Relaxed structures from a DFT study of interstitial B at the Σ9 (221)[1-10] symmetric tilt grain boundary in CsCl-type NiAl

They can include metastable forms and reference structures, such as a clean host or a free molecule. Learned potentials proposed many of the starting structures, and made any amorphous part.

A slab (84 Al, 1 B and 84 Ni atoms), relaxed in r2SCAN with the first 21 atoms held:
169
Lattice="6.075 6.075 0 -6.075 6.075 0 0 0 39.63" pbc="T T F"
Ni -2.024 4.349 16.581
Ni 2.026 4.349 16.581
Ni 0.001 10.424 16.581
Ni -4.049 5.957 16.733
Ni 0.001 5.957 16.733
Ni 4.051 5.957 16.733
Al -2.024 2.251 17.849
Al 2.026 2.251 17.849
Al 0.001 8.326 17.849
Al 0.001 0.313 17.891
Al -2.024 6.388 17.891
Al 2.026 6.388 17.891
Al -4.049 4.27 18.435
Al 0.001 4.27 18.435
Al 4.051 4.27 18.435
Ni 0.001 2.087 19.417
Ni -2.024 8.162 19.417
Ni 2.026 8.162 19.417
Ni -4.049 6.499 19.472
Ni 0.001 6.499 19.472
Ni 4.051 6.499 19.472
Al 0.002 0.609 6.497
Al -2.023 6.684 6.497
Al 2.027 6.684 6.497
Ni -4.047 8.02 7.014
Ni 0.003 8.02 7.014
Ni 4.053 8.02 7.014
Al 0.002 3.303 7.236
Al -2.023 9.378 7.236
Al 2.027 9.378 7.236
Ni -2.023 4.576 7.86
Ni 2.027 4.576 7.86
Ni 0.002 10.651 7.86
Al -4.049 5.935 8.209
Al 0.001 5.935 8.209
Al 4.051 5.935 8.209
Ni 0.001 1.224 8.837
Ni -2.024 7.299 8.837
Ni 2.026 7.299 8.837
Al -2.025 2.574 9.284
Al 2.025 2.574 9.284
Al 0.001 8.649 9.284
Ni 0.001 3.939 9.694
Ni -2.024 10.014 9.694
Ni 2.026 10.014 9.694
Al -2.025 5.276 10.211
Al 2.025 5.276 10.211
Al 0 11.351 10.211
Ni -4.049 6.618 10.672
Ni 0.001 6.618 10.672
Ni 4.051 6.618 10.672
Al 0 1.906 11.177
Al -2.025 7.981 11.177
Al 2.025 7.981 11.177
Ni -2.025 3.257 11.645
Ni 2.025 3.257 11.645
Ni 0 9.332 11.645
Al -4.05 4.59 12.102
Al 0 4.59 12.102
Al 4.05 4.59 12.103
Ni -2.026 5.953 12.624
Ni 2.024 5.953 12.624
Ni -0.001 12.028 12.624
Al -4.05 7.306 13.047
Al 0 7.306 13.047
Al 4.05 7.306 13.047
Ni -0.001 2.539 13.568
Ni -2.026 8.614 13.568
Ni 2.025 8.614 13.568
Al -2.025 3.952 14.038
Al 2.025 3.952 14.038
Al 0 10.027 14.038
Ni -4.051 5.315 14.409
Ni -0.001 5.315 14.409
Ni 4.049 5.315 14.409
Al 0 0.491 15.147
Al -2.025 6.566 15.147
Al 2.025 6.566 15.147
Ni -4.051 8.033 15.359
Ni -0.001 8.033 15.359
Ni 4.049 8.033 15.359
Al 0.001 3.279 15.898
Al -2.024 9.353 15.898
Al 2.026 9.353 15.898
Al -2.024 5.57 20.413
Al 2.026 5.57 20.415
Al 0 11.645 20.41
Al -2.027 2.722 20.872
Al 2.028 2.722 20.873
Ni -4.053 4.188 20.868
Ni 0 4.19 20.864
Ni 4.051 4.187 20.87
Al 0 8.791 20.873
Ni -0.001 1.583 21.788
Ni -2.026 7.645 21.798
Ni 2.024 7.65 21.799
Al -4.052 6.249 22.134
Al 0.002 6.245 22.139
Al 4.051 6.248 22.136
Ni -2.031 4.808 22.668
Ni 2.034 4.8 22.67
Ni -0.002 10.863 22.656
Al 0 3.518 23.163
Al -2.024 9.577 23.172
Al 2.023 9.585 23.17
Ni -2.03 2.162 23.564
Ni 2.023 2.155 23.571
Ni 0.002 8.22 23.578
Al -0.006 0.794 24.063
Al -2.025 6.864 24.099
Al 2.026 6.864 24.096
Ni -4.064 5.532 24.539
Ni 0.005 5.531 24.546
Ni 4.053 5.519 24.539
Al -2.031 4.188 25.049
Al -0.002 10.24 25.043
Al 2.027 4.173 25.061
Ni -0.009 2.823 25.505
Ni -2.019 8.892 25.537
Ni 2.022 8.907 25.533
Al -4.049 7.568 25.963
Al 0.001 7.551 25.996
Al 4.037 7.561 25.952
Ni -0.01 0.132 26.428
Ni -2.03 6.214 26.527
Ni 2.02 6.194 26.518
Al 4.046 4.833 26.938
Al -4.049 4.872 26.936
Al -0.006 4.871 26.903
Ni -2.037 3.534 27.43
Ni 0.015 9.606 27.435
Ni 2.022 3.525 27.482
Al -0.007 2.111 27.861
Al -2.011 8.225 27.923
Al 2.01 8.195 27.905
Ni 4.032 6.834 28.248
Ni -4.032 6.903 28.283
Ni -0.011 6.849 28.376
Al 0.013 11.669 28.864
Al 2.024 5.557 29.034
Ni -0.013 4.091 29.139
Al -2.02 5.527 29.07
Ni -4.058 4.1 29.251
Ni 4.082 4.12 29.312
Al -2.072 2.705 29.774
Al 0.02 8.953 29.833
Al 2.061 2.832 29.923
Ni 0.023 1.637 30.278
Ni -1.91 7.689 30.357
Ni 1.937 7.692 30.402
Ni -3.935 6.211 30.554
Ni 3.993 6.237 30.575
Ni 0.028 6.107 30.673
Al -0.194 3.808 31.438
Al 0 11.659 31.477
Al -3.922 3.972 31.777
B -3.374 7.687 31.801
Al 2.129 5.441 31.913
Al -1.975 9.629 31.877
Al -2.007 5.958 32.135
Al 0.283 7.772 32.379
Al 3.379 7.769 32.379
Ni 1.713 3.046 32.575
Ni -4.388 6.402 32.925
Ni 4.389 5.727 33.048
Ni -1.808 3.736 33.09
Ni 0.075 5.41 33.095
Ni 0.099 10.034 33.081
Al -0.232 1.712 33.29

A slab (84 Al and 84 Ni atoms), relaxed in r2SCAN with the first 21 atoms held:
168
Lattice="6.075 6.075 0 -6.075 6.075 0 0 0 39.63" pbc="T T F"
Ni -2.024 4.349 16.581
Ni 2.026 4.349 16.581
Ni 0.001 10.424 16.581
Ni -4.049 5.957 16.733
Ni 0.001 5.957 16.733
Ni 4.051 5.957 16.733
Al -2.024 2.251 17.849
Al 2.026 2.251 17.849
Al 0.001 8.326 17.849
Al 0.001 0.313 17.891
Al -2.024 6.388 17.891
Al 2.026 6.388 17.891
Al -4.049 4.27 18.435
Al 0.001 4.27 18.435
Al 4.051 4.27 18.435
Ni 0.001 2.087 19.417
Ni -2.024 8.162 19.417
Ni 2.026 8.162 19.417
Ni -4.049 6.499 19.472
Ni 0.001 6.499 19.472
Ni 4.051 6.499 19.472
Al 0.003 0.61 6.497
Al -2.023 6.685 6.497
Al 2.028 6.685 6.497
Ni -4.047 8.02 7.013
Ni 0.003 8.02 7.013
Ni 4.053 8.02 7.013
Al 0.002 3.303 7.236
Al -2.023 9.378 7.236
Al 2.027 9.378 7.236
Ni -2.023 4.577 7.86
Ni 2.028 4.577 7.86
Ni 0.002 10.652 7.86
Al -4.048 5.935 8.209
Al 0.002 5.935 8.208
Al 4.052 5.935 8.209
Ni 0.002 1.224 8.837
Ni -2.023 7.299 8.837
Ni 2.027 7.299 8.837
Al -2.024 2.574 9.283
Al 2.026 2.574 9.283
Al 0.001 8.649 9.283
Ni 0.001 3.94 9.694
Ni -2.024 10.015 9.694
Ni 2.026 10.014 9.694
Al -2.024 5.276 10.21
Al 2.026 5.277 10.21
Al 0.001 11.351 10.21
Ni -4.049 6.618 10.672
Ni 0.001 6.618 10.672
Ni 4.051 6.618 10.672
Al 0.001 1.906 11.177
Al -2.024 7.981 11.177
Al 2.026 7.981 11.177
Ni -2.025 3.257 11.645
Ni 2.026 3.257 11.645
Ni 0.001 9.332 11.645
Al -4.049 4.59 12.102
Al 0.001 4.59 12.102
Al 4.051 4.59 12.102
Ni -2.025 5.953 12.623
Ni 2.024 5.953 12.624
Ni 0 12.028 12.624
Al -4.05 7.306 13.047
Al 0 7.306 13.047
Al 4.05 7.306 13.047
Ni 0 2.539 13.568
Ni -2.025 8.614 13.568
Ni 2.025 8.614 13.568
Al -2.025 3.952 14.038
Al 2.025 3.952 14.038
Al 0 10.027 14.038
Ni -4.051 5.316 14.409
Ni -0.001 5.315 14.409
Ni 4.049 5.315 14.409
Al 0 0.491 15.147
Al -2.025 6.566 15.147
Al 2.025 6.566 15.147
Ni -4.051 8.033 15.359
Ni 0 8.033 15.359
Ni 4.049 8.033 15.359
Al 0.001 3.279 15.898
Al -2.024 9.353 15.898
Al 2.026 9.354 15.898
Al -2.024 5.57 20.415
Al 2.026 5.574 20.414
Al 0.001 11.644 20.41
Al -2.028 2.722 20.873
Al 2.028 2.723 20.871
Ni -4.052 4.187 20.87
Ni 0 4.191 20.864
Ni 4.051 4.188 20.869
Al 0 8.791 20.874
Ni 0 1.584 21.785
Ni -2.025 7.646 21.799
Ni 2.024 7.65 21.803
Al -4.051 6.249 22.135
Al 0 6.245 22.141
Al 4.052 6.25 22.134
Ni -2.033 4.807 22.673
Ni 2.033 4.803 22.666
Ni 0 10.862 22.653
Al -0.001 3.519 23.16
Al -2.022 9.581 23.17
Al 2.023 9.583 23.175
Ni -2.029 2.16 23.573
Ni 2.028 2.161 23.563
Ni -0.001 8.218 23.583
Al 0 0.797 24.055
Al -2.026 6.864 24.103
Al 2.024 6.861 24.1
Ni -4.058 5.531 24.54
Ni -0.003 5.525 24.549
Ni 4.057 5.527 24.534
Al 0.001 10.242 25.039
Al -2.034 4.179 25.061
Al 2.029 4.182 25.051
Ni -0.002 2.827 25.497
Ni -2.017 8.903 25.533
Ni 2.017 8.89 25.541
Al -0.004 7.541 26.003
Al -4.04 7.57 25.962
Al 4.04 7.566 25.963
Ni 0.004 0.148 26.41
Ni -2.033 6.199 26.535
Ni 2.024 6.201 26.522
Al -4.049 4.857 26.926
Al -0.009 4.863 26.915
Al 4.053 4.857 26.935
Ni 2.028 3.549 27.447
Ni 0.012 9.591 27.421
Ni -2.045 3.531 27.469
Al -0.001 2.128 27.848
Al -2.01 8.224 27.905
Al 2.006 8.198 27.929
Ni -4.022 6.882 28.294
Ni 4.042 6.874 28.277
Ni -0.026 6.823 28.392
Al 0.01 11.664 28.793
Al 2.016 5.56 29.047
Al -2.043 5.527 29.105
Ni -0.023 4.088 29.171
Ni -4.084 4.123 29.263
Ni 4.111 4.135 29.302
Al 2.06 2.815 29.779
Al -0.009 8.907 29.806
Al -2.05 2.74 29.871
Ni 0.029 1.57 30.239
Ni -1.989 7.69 30.328
Ni 1.918 7.699 30.419
Ni -4.01 6.196 30.614
Ni 3.938 6.244 30.581
Ni -0.023 6.055 30.714
Al -0.082 11.505 31.358
Al 0.071 3.685 31.533
Al 2.114 9.95 31.72
Al -2.032 9.59 31.847
Al 2.084 5.487 31.945
Ni 2.013 2.098 32.016
Al -2.222 6.165 32.225
Al 0.233 7.775 32.345
Al 3.375 7.743 32.443
Ni -1.829 3.78 32.92
Ni 4.35 5.658 33.009
Ni -4.535 5.87 33.001
Al -0.149 1.521 33.07
Ni -0.083 5.496 33.067
Ni 0.046 9.978 33.082
